Relaxed crystal structures

BaCrSi2O6 (I4/mmm), relaxed in r2SCAN+U:
{"group": "I4/mmm", "cell": {"a": 7.205, "c": 10.951}, "sites": [["Ba", "4d", 0, 0.5, 0.25], ["Cr", "4e", 0, 0, 0.1223], ["Si", "8h", 0.2765, 0.2765, 0], ["O", "16m", 0.1949, 0.1949, 0.1254], ["O", "8j", 0.2378, 0.5, 0]]}

BaCr(CO3)2 (I4/m), relaxed in r2SCAN+U:
{"group": "I4/m", "cell": {"a": 7.783, "c": 9.531}, "sites": [["Ba", "4d", 0, 0.5, 0.25], ["Cr", "4e", 0, 0, 0.127], ["C", "8h", 0.2927, 0.1635, 0], ["O", "16i", 0.2102, 0.1458, 0.1185], ["O", "8h", 0.452, 0.1889, 0]]}

BaCrSi2O6 (P4/mmm), relaxed in r2SCAN+U:
{"group": "P4/mmm", "cell": {"a": 7.178, "c": 5.634}, "sites": [["Ba", "2e", 0, 0.5, 0.5], ["Cr", "2g", 0, 0, 0.2516], ["Si", "4j", 0.2764, 0.2764, 0], ["O", "4n", 0.2373, 0.5, 0], ["O", "8r", 0.1959, 0.1959, 0.2452]]}

SrCrSi2O6 (P4/m), relaxed in r2SCAN+U:
{"group": "P4/m", "cell": {"a": 7.07, "c": 5.656}, "sites": [["Sr", "2f", 0, 0.5, 0.5], ["Cr", "2g", 0, 0, 0.2513], ["Si", "4j", 0.2407, 0.3108, 0], ["O", "8l", 0.1414, 0.2441, 0.242], ["O", "4j", 0.2375, 0.5411, 0]]}

RaCrSi2O6 (P4/mmm), relaxed in r2SCAN+U:
{"group": "P4/mmm", "cell": {"a": 7.215, "c": 5.715}, "sites": [["Ra", "2e", 0, 0.5, 0.5], ["Cr", "2g", 0, 0, 0.246], ["Si", "4j", 0.2769, 0.2769, 0], ["O", "4n", 0.2391, 0.5, 0], ["O", "8r", 0.1954, 0.1954, 0.2405]]}
